Relaxed structures from a DFT study of interstitial H at the As core of the 30° Shockley partial in GaAs (F-43m)

They can include metastable forms and reference structures, such as a clean host or a free molecule. Learned potentials proposed many of the starting structures, and made any amorphous part.

The defect in the dipole's cell (As288Ga288H, charge -3), relaxed in r2SCAN:
577
Lattice="21.4436 -19.6645 0.9696 20.3312 19.6645 -0.8532 0 0 16.0337" pbc="T T T"
As 12.494 9.405 -0.358
Ga 28.732 10.253 -0.29
As 17.192 6.128 -0.186
As 24.155 6.13 -0.154
Ga 19.51 6.941 -0.152
Ga 26.46 6.953 -0.207
As 19.49 9.396 -0.163
As 26.434 9.402 -0.211
Ga 14.826 10.214 -0.233
Ga 21.808 10.215 -0.157
As 14.851 12.676 -0.204
Ga 17.246 3.67 -0.121
Ga 24.217 3.677 -0.101
As 21.815 12.669 -0.12
Ga 17.183 13.487 -0.13
Ga 24.131 13.494 -0.149
As 24.164 15.945 -0.069
Ga 15.105 0.394 0.028
As 17.242 15.942 -0.043
Ga 19.574 16.774 -0.013
As 12.829 -0.443 0.094
Ga 26.856 -2.858 0.236
Ga 12.942 -2.892 0.257
As 29.294 -6.938 0.405
Ga 10.704 -6.178 0.427
As 10.669 -3.75 0.42
As 31.639 -3.583 0.395
Ga 31.621 -6.067 0.496
As 8.393 -6.981 0.596
Ga 6.149 -2.887 0.734
H 9.254 -0.603 0.753
Ga 33.996 -2.805 0.862
As 6.262 -0.429 0.944
Ga 3.996 0.411 0.963
As 41.181 -0.427 1.113
Ga 38.908 0.414 1.167
As 4.241 2.869 1.224
As 34.156 -0.362 1.281
Ga 6.615 3.649 1.33
As 6.649 6.121 1.402
Ga 34.489 3.752 1.506
As 34.528 6.193 1.533
Ga 8.993 6.914 1.568
Ga 11.327 10.251 1.62
As 11.414 2.797 1.706
As 32.188 3 1.674
As 13.685 6.122 1.724
Ga 29.91 7.01 1.668
As 29.895 9.445 1.688
Ga 13.73 3.656 1.801
Ga 27.677 3.687 1.848
As 27.623 6.142 1.788
Ga 16.01 6.939 1.804
As 15.999 9.4 1.784
As 22.963 9.392 1.843
Ga 18.324 10.213 1.838
Ga 25.273 10.212 1.805
As 25.265 12.656 1.841
As 18.434 2.856 1.903
As 25.381 2.859 1.908
Ga 20.741 3.671 1.915
As 20.681 6.125 1.859
Ga 22.991 6.942 1.851
As 18.339 12.67 1.875
Ga 20.662 13.491 1.895
As 16.29 -0.419 2.047
As 23.217 -0.42 2.045
As 30.037 -0.405 1.952
Ga 18.575 0.403 2.034
Ga 25.515 0.406 2.007
As 20.71 15.945 1.979
Ga 23.033 16.78 1.96
Ga 11.731 0.375 2.114
As 18.726 -16.787 2.214
Ga 21.046 -15.961 2.189
As 21.043 -3.686 2.183
Ga 16.401 -2.87 2.185
Ga 23.353 -2.872 2.189
As 21.11 -13.504 2.259
Ga 16.502 -12.666 2.31
Ga 23.436 -12.69 2.278
As 16.505 -10.217 2.327
As 23.454 -10.231 2.297
Ga 18.814 -9.405 2.288
As 18.791 -6.953 2.264
As 25.769 -6.964 2.313
Ga 14.158 -6.151 2.319
Ga 21.101 -6.14 2.255
As 14.115 -3.705 2.254
As 28.049 -3.679 2.284
Ga 30.368 -2.819 2.32
As 9.518 -0.624 2.255
Ga 11.881 -9.429 2.424
Ga 25.782 -9.425 2.351
As 11.865 -6.996 2.414
Ga 28.093 -6.138 2.382
Ga 32.163 0.66 2.375
As 30.451 -10.266 2.491
As 32.79 -6.934 2.537
Ga 9.562 -3.042 2.499
Ga 7.239 -6.188 2.63
As 7.24 -3.759 2.711
Ga 35.131 -6.149 2.758
As 35.184 -3.691 2.845
Ga 37.541 -2.89 2.941
As 2.823 -0.42 2.951
Ga 0.547 0.414 3.023
Ga 7.416 0.363 3.037
As 37.774 -0.436 3.156
Ga 35.497 0.367 3.251
As 7.792 2.807 3.349
As 35.614 2.856 3.46
As 10.163 6.06 3.607
Ga 33.378 7.011 3.552
Ga 10.176 3.562 3.656
Ga 31.083 3.858 3.688
As 31.051 6.272 3.677
Ga 12.487 6.923 3.703
As 12.493 9.404 3.651
Ga 28.739 10.237 3.718
As 14.938 2.848 3.841
As 28.84 2.868 3.84
As 17.193 6.128 3.824
Ga 26.464 6.956 3.8
As 19.49 9.395 3.844
As 26.434 9.403 3.798
Ga 14.823 10.219 3.777
As 14.845 12.684 3.806
As 21.914 2.854 3.93
Ga 17.248 3.672 3.888
Ga 24.215 3.674 3.907
As 24.159 6.127 3.854
Ga 19.511 6.941 3.856
Ga 21.807 10.214 3.852
As 21.814 12.667 3.888
Ga 17.178 13.49 3.883
Ga 24.129 13.493 3.862
As 24.165 15.941 3.938
Ga 15.133 0.395 4.041
Ga 22.045 0.401 4.036
Ga 28.909 0.386 3.976
As 17.233 15.946 3.977
Ga 19.566 16.777 4
As 12.869 -0.435 4.137
As 19.751 -0.415 4.051
As 26.627 -0.42 4.053
As 22.191 -16.787 4.184
Ga 17.579 -15.963 4.235
Ga 24.535 -15.97 4.207
As 17.57 -3.685 4.198
As 24.531 -3.694 4.218
Ga 19.868 -2.867 4.174
As 17.643 -13.505 4.298
As 24.594 -13.509 4.283
Ga 19.956 -12.686 4.27
As 19.97 -10.229 4.291
Ga 15.347 -9.4 4.34
Ga 22.288 -9.415 4.296
As 15.323 -6.956 4.32
As 22.269 -6.959 4.269
Ga 17.625 -6.136 4.266
Ga 24.589 -6.149 4.299
Ga 12.952 -2.892 4.256
Ga 26.846 -2.865 4.252
Ga 26.937 -12.716 4.37
As 13.042 -10.218 4.42
As 26.957 -10.243 4.37
As 29.297 -6.939 4.413
Ga 10.723 -6.216 4.446
As 31.653 -3.583 4.4
Ga 29.288 -9.417 4.47
Ga 31.625 -6.068 4.503
As 10.705 -3.802 4.481
As 8.402 -6.994 4.607
Ga 6.143 -2.869 4.753
Ga 34.033 -2.844 4.856
Ga 32.246 0.656 4.858
As 6.252 -0.429 5.015
Ga 3.994 0.398 4.971
As 41.156 -0.422 5.133
Ga 38.869 0.412 5.204
As 4.243 2.859 5.236
As 34.364 -0.429 5.278
Ga 6.624 3.618 5.358
As 6.654 6.1 5.415
Ga 34.509 3.758 5.48
As 34.536 6.197 5.533
As 32.225 2.98 5.636
Ga 8.993 6.91 5.578
Ga 11.325 10.25 5.628
As 11.416 2.771 5.723
As 13.685 6.117 5.732
Ga 29.905 7.019 5.71
As 29.894 9.451 5.715
As 9.429 -0.59 5.764
Ga 13.719 3.648 5.811
Ga 27.669 3.692 5.827
As 27.619 6.146 5.798
Ga 16.007 6.937 5.812
As 15.999 9.398 5.791
Ga 18.324 10.21 5.846
Ga 25.276 10.217 5.814
As 25.273 12.663 5.849
As 30.236 -0.348 5.947
As 18.436 2.857 5.912
As 25.375 2.859 5.917
Ga 20.743 3.672 5.925
As 20.683 6.126 5.867
Ga 22.994 6.943 5.858
As 22.966 9.394 5.851
As 18.341 12.666 5.881
Ga 20.663 13.489 5.902
Ga 18.585 0.405 6.044
Ga 25.479 0.405 6.042
As 20.712 15.942 5.983
Ga 23.034 16.779 5.966
As 16.301 -0.418 6.063
As 23.193 -0.422 6.065
Ga 11.609 0.311 6.122
As 18.717 -16.787 6.225
Ga 21.041 -15.963 6.199
As 21.039 -3.687 6.194
Ga 16.401 -2.87 6.196
Ga 23.348 -2.874 6.2
As 21.108 -13.504 6.268
Ga 16.507 -12.662 6.315
Ga 23.436 -12.69 6.286
As 16.506 -10.215 6.335
As 23.456 -10.229 6.305
Ga 18.815 -9.403 6.297
As 18.789 -6.952 6.274
As 25.778 -6.956 6.32
Ga 14.159 -6.144 6.33
Ga 21.099 -6.14 6.264
As 14.115 -3.698 6.267
As 28.072 -3.66 6.289
Ga 30.396 -2.782 6.319
Ga 11.884 -9.434 6.446
Ga 25.785 -9.42 6.359
As 11.873 -7.006 6.44
Ga 28.104 -6.124 6.388
As 30.45 -10.269 6.499
As 32.786 -6.934 6.548
Ga 9.549 -2.878 6.48
Ga 7.247 -6.168 6.635
As 7.258 -3.741 6.715
Ga 35.126 -6.148 6.777
As 35.169 -3.688 6.879
Ga 37.521 -2.877 6.959
As 2.821 -0.423 6.956
Ga 0.556 0.415 7.025
Ga 7.643 0.296 7.122
As 37.693 -0.416 7.2
Ga 35.403 0.448 7.332
As 7.814 2.785 7.377
As 35.596 2.907 7.479
As 10.169 6.068 7.615
Ga 33.379 6.988 7.561
Ga 10.176 3.572 7.656
Ga 31.083 3.735 7.675
As 31.071 6.185 7.676
Ga 12.49 6.928 7.71
As 12.495 9.406 7.659
Ga 28.733 10.259 7.728
As 14.935 2.848 7.848
As 28.811 2.889 7.839
As 17.192 6.129 7.832
Ga 26.461 6.954 7.81
As 26.435 9.404 7.807
Ga 14.826 10.215 7.784
As 14.851 12.677 7.812
Ga 28.993 0.444 7.911
As 21.916 2.855 7.941
Ga 17.244 3.671 7.896
Ga 24.217 3.678 7.916
As 24.156 6.13 7.864
Ga 19.51 6.941 7.865
As 19.49 9.396 7.853
Ga 21.807 10.215 7.86
As 21.814 12.668 7.897
Ga 17.183 13.487 7.887
Ga 24.129 13.497 7.869
As 24.163 15.944 7.947
As 26.694 -0.408 8.031
Ga 15.111 0.394 8.043
As 17.241 15.942 7.974
Ga 19.573 16.775 8.003
As 12.845 -0.435 8.127
As 19.744 -0.416 8.068
Ga 22.034 0.401 8.055
As 22.194 -16.787 8.19
Ga 17.579 -15.957 8.249
Ga 24.537 -15.97 8.212
As 17.567 -3.687 8.21
As 24.539 -3.687 8.224
Ga 19.865 -2.869 8.185
As 17.64 -13.499 8.308
As 24.595 -13.508 8.29
Ga 19.956 -12.683 8.279
As 19.971 -10.226 8.299
Ga 15.344 -9.406 8.349
Ga 22.289 -9.412 8.303
As 15.32 -6.959 8.33
As 22.272 -6.955 8.277
Ga 17.622 -6.138 8.277
Ga 24.593 -6.144 8.305
Ga 12.939 -2.882 8.267
Ga 26.856 -2.857 8.253
Ga 26.939 -12.719 8.374
As 13.042 -10.237 8.434
As 26.957 -10.245 8.376
As 29.294 -6.939 8.421
Ga 10.712 -6.176 8.444
As 31.639 -3.583 8.411
Ga 29.287 -9.418 8.476
Ga 31.621 -6.068 8.513
As 10.679 -3.756 8.453
As 8.399 -6.976 8.615
Ga 6.144 -2.869 8.755
Ga 33.996 -2.805 8.879
As 6.253 -0.428 9.008
Ga 3.996 0.403 8.969
As 41.177 -0.426 9.128
Ga 38.905 0.414 9.184
As 4.246 2.863 9.242
As 34.157 -0.362 9.297
Ga 6.63 3.624 9.358
As 6.654 6.106 9.421
Ga 34.489 3.752 9.525
As 34.529 6.192 9.553
Ga 8.993 6.914 9.583
Ga 11.327 10.251 9.636
As 11.416 2.777 9.724
As 32.188 3 9.691
As 13.686 6.119 9.74
Ga 29.91 7.011 9.685
As 29.895 9.446 9.705
As 9.41 -0.566 9.765
Ga 13.717 3.65 9.818
As 27.623 6.143 9.806
Ga 16.008 6.939 9.821
As 15.999 9.4 9.801
Ga 25.276 10.22 9.821
As 18.433 2.857 9.92
As 25.381 2.86 9.925
Ga 20.74 3.672 9.932
Ga 27.677 3.688 9.865
As 20.681 6.126 9.876
Ga 22.992 6.944 9.868
As 22.966 9.395 9.86
Ga 18.323 10.214 9.855
As 18.339 12.67 9.892
As 25.273 12.665 9.855
Ga 20.662 13.492 9.911
As 30.039 -0.405 9.969
Ga 25.515 0.406 10.025
As 20.708 15.945 9.995
Ga 23.03 16.782 9.972
As 16.286 -0.417 10.068
As 23.217 -0.419 10.064
Ga 11.601 0.316 10.113
Ga 18.57 0.404 10.055
As 18.725 -16.787 10.23
Ga 21.044 -15.961 10.204
As 21.042 -3.686 10.202
Ga 16.394 -2.868 10.204
Ga 23.352 -2.871 10.207
As 21.11 -13.504 10.274
Ga 16.502 -12.665 10.328
Ga 23.436 -12.689 10.292
As 16.505 -10.216 10.346
As 23.454 -10.23 10.312
Ga 18.814 -9.404 10.306
As 18.79 -6.952 10.283
As 25.769 -6.963 10.328
Ga 14.155 -6.141 10.337
Ga 21.101 -6.139 10.272
As 14.108 -3.697 10.273
As 28.049 -3.679 10.301
Ga 30.369 -2.819 10.337
Ga 11.88 -9.422 10.446
Ga 25.782 -9.424 10.364
As 11.863 -6.989 10.436
Ga 28.093 -6.137 10.398
Ga 32.165 0.659 10.392
As 30.451 -10.265 10.507
Ga 9.543 -2.861 10.469
As 32.79 -6.933 10.554
Ga 7.247 -6.163 10.645
As 7.258 -3.737 10.721
Ga 35.131 -6.149 10.775
As 35.185 -3.69 10.862
Ga 37.542 -2.89 10.959
As 2.813 -0.417 10.96
Ga 0.54 0.415 11.04
Ga 7.61 0.31 11.097
As 37.775 -0.436 11.174
Ga 35.498 0.366 11.268
As 7.806 2.793 11.382
As 35.615 2.855 11.478
As 10.168 6.069 11.621
Ga 33.378 7.014 11.571
Ga 10.171 3.574 11.654
Ga 31.083 3.858 11.705
As 31.051 6.272 11.694
Ga 12.489 6.929 11.716
As 12.495 9.408 11.667
Ga 28.739 10.242 11.733
As 17.192 6.127 11.84
Ga 26.464 6.959 11.816
As 26.435 9.406 11.813
Ga 14.825 10.221 11.793
As 14.846 12.686 11.824
As 14.934 2.848 11.855
As 21.914 2.854 11.947
As 28.841 2.868 11.857
Ga 17.244 3.67 11.904
Ga 24.214 3.675 11.924
As 24.159 6.128 11.87
Ga 19.509 6.94 11.873
As 19.49 9.395 11.861
Ga 21.807 10.215 11.868
As 21.814 12.668 11.904
Ga 17.18 13.491 11.9
Ga 24.129 13.495 11.874
Ga 28.911 0.387 11.993
As 17.234 15.947 11.995
As 24.162 15.944 11.952
Ga 19.568 16.778 12.017
As 12.829 -0.433 12.133
As 19.747 -0.415 12.071
As 26.628 -0.42 12.07
Ga 15.099 0.393 12.051
Ga 22.043 0.401 12.054
As 22.189 -16.786 12.198
Ga 24.533 -15.967 12.214
As 17.566 -3.684 12.216
As 24.532 -3.694 12.235
Ga 19.865 -2.867 12.192
Ga 17.579 -15.964 12.252
As 17.643 -13.505 12.315
As 24.594 -13.506 12.297
Ga 19.957 -12.686 12.286
As 19.971 -10.229 12.307
Ga 22.288 -9.415 12.312
As 15.32 -6.952 12.337
As 22.269 -6.959 12.286
Ga 17.623 -6.134 12.284
Ga 24.589 -6.149 12.315
Ga 12.934 -2.88 12.274
Ga 26.847 -2.865 12.269
Ga 26.937 -12.711 12.376
As 13.041 -10.214 12.439
As 26.957 -10.239 12.383
Ga 15.346 -9.397 12.357
As 29.297 -6.937 12.429
Ga 10.708 -6.171 12.448
As 31.654 -3.583 12.417
Ga 29.289 -9.416 12.484
Ga 31.626 -6.068 12.519
As 10.671 -3.748 12.452
As 8.401 -6.988 12.619
Ga 6.142 -2.876 12.759
Ga 34.033 -2.844 12.873
Ga 32.246 0.656 12.876
As 6.229 -0.425 12.982
Ga 3.978 0.415 12.972
As 41.158 -0.421 13.154
Ga 38.871 0.412 13.224
As 4.241 2.871 13.247
As 34.364 -0.43 13.295
Ga 6.62 3.645 13.352
As 6.65 6.12 13.426
Ga 34.509 3.757 13.497
As 34.537 6.196 13.549
Ga 8.993 6.915 13.589
Ga 11.326 10.252 13.645
As 11.414 2.785 13.726
As 32.225 2.981 13.653
As 13.685 6.12 13.748
Ga 29.905 7.02 13.726
As 29.893 9.453 13.729
As 9.401 -0.563 13.83
Ga 13.719 3.652 13.824
Ga 27.669 3.692 13.843
As 27.619 6.147 13.814
Ga 16.008 6.939 13.828
As 16 9.399 13.807
Ga 25.275 10.216 13.83
As 18.434 2.856 13.928
As 25.375 2.859 13.933
Ga 20.741 3.671 13.941
As 20.682 6.125 13.884
Ga 22.993 6.942 13.874
As 22.965 9.394 13.867
Ga 18.325 10.211 13.862
As 18.343 12.667 13.898
As 25.27 12.662 13.863
Ga 20.665 13.49 13.918
As 30.236 -0.348 13.964
As 20.715 15.944 14.001
Ga 23.037 16.78 13.98
As 16.283 -0.417 14.073
As 23.194 -0.423 14.081
Ga 11.593 0.33 14.116
Ga 18.572 0.403 14.06
Ga 25.48 0.405 14.058
As 18.718 -16.787 14.242
Ga 21.041 -15.963 14.214
As 21.04 -3.688 14.21
Ga 16.393 -2.869 14.213
Ga 23.348 -2.874 14.216
As 21.109 -13.504 14.284
Ga 16.508 -12.662 14.331
Ga 23.436 -12.689 14.301
As 23.456 -10.228 14.321
Ga 18.815 -9.404 14.313
As 18.79 -6.953 14.29
As 25.778 -6.955 14.336
Ga 14.154 -6.142 14.346
Ga 21.1 -6.14 14.281
As 14.105 -3.696 14.28
As 28.072 -3.66 14.306
Ga 30.397 -2.782 14.336
As 16.507 -10.215 14.351
Ga 25.785 -9.418 14.373
As 11.86 -6.983 14.444
Ga 28.104 -6.124 14.405
As 30.451 -10.265 14.516
Ga 11.878 -9.418 14.458
Ga 9.532 -2.872 14.468
As 32.787 -6.933 14.565
Ga 7.245 -6.173 14.646
As 7.254 -3.745 14.725
Ga 35.127 -6.147 14.794
As 35.17 -3.687 14.897
Ga 37.522 -2.877 14.977
As 2.835 -0.419 14.974
Ga 0.563 0.415 15.046
Ga 7.515 0.351 15.015
As 37.693 -0.416 15.219
Ga 35.403 0.448 15.35
As 7.787 2.81 15.376
As 35.597 2.907 15.496
As 10.164 6.067 15.631
Ga 33.378 6.99 15.574
Ga 10.164 3.573 15.651
Ga 31.082 3.736 15.691
As 31.071 6.185 15.692
Ga 12.489 6.926 15.725
Ga 28.992 0.444 15.928
As 14.934 2.848 15.863
As 28.811 2.889 15.855
As 26.694 -0.408 16.047
As 21.916 2.854 15.957
As 19.742 -0.418 16.08
Ga 22.033 0.4 16.069
As 22.193 -16.786 16.206
Ga 24.533 -15.966 16.223
As 17.567 -3.688 16.222
As 24.539 -3.688 16.241
Ga 19.865 -2.87 16.2
Ga 17.58 -15.957 16.266
As 17.641 -13.499 16.325
As 24.594 -13.506 16.306
Ga 19.957 -12.684 16.296
As 19.972 -10.227 16.316
Ga 22.29 -9.413 16.321
As 15.32 -6.961 16.343
As 22.273 -6.956 16.293
Ga 17.622 -6.139 16.292
Ga 24.594 -6.145 16.323
Ga 26.935 -12.708 16.386
As 13.04 -10.234 16.442
As 26.956 -10.238 16.393
Ga 15.344 -9.408 16.364
Ga 29.288 -9.416 16.493
